Relaxed crystal structures

Ti4Ta2C5F (C2/m), relaxed in r2SCAN:
{"group": "C2/m", "cell": {"a": 5.446, "b": 9.421, "c": 5.413, "beta": 110.35}, "sites": [["Ti", "8j", 0.2324, 0.1845, 0.2422], ["Ta", "4i", 0.2262, 0, 0.7737], ["C", "2a", 0, 0, 0], ["C", "4g", 0, 0.3363, 0], ["C", "4h", 0, 0.1677, 0.5], ["F", "2d", 0, 0.5, 0.5]]}
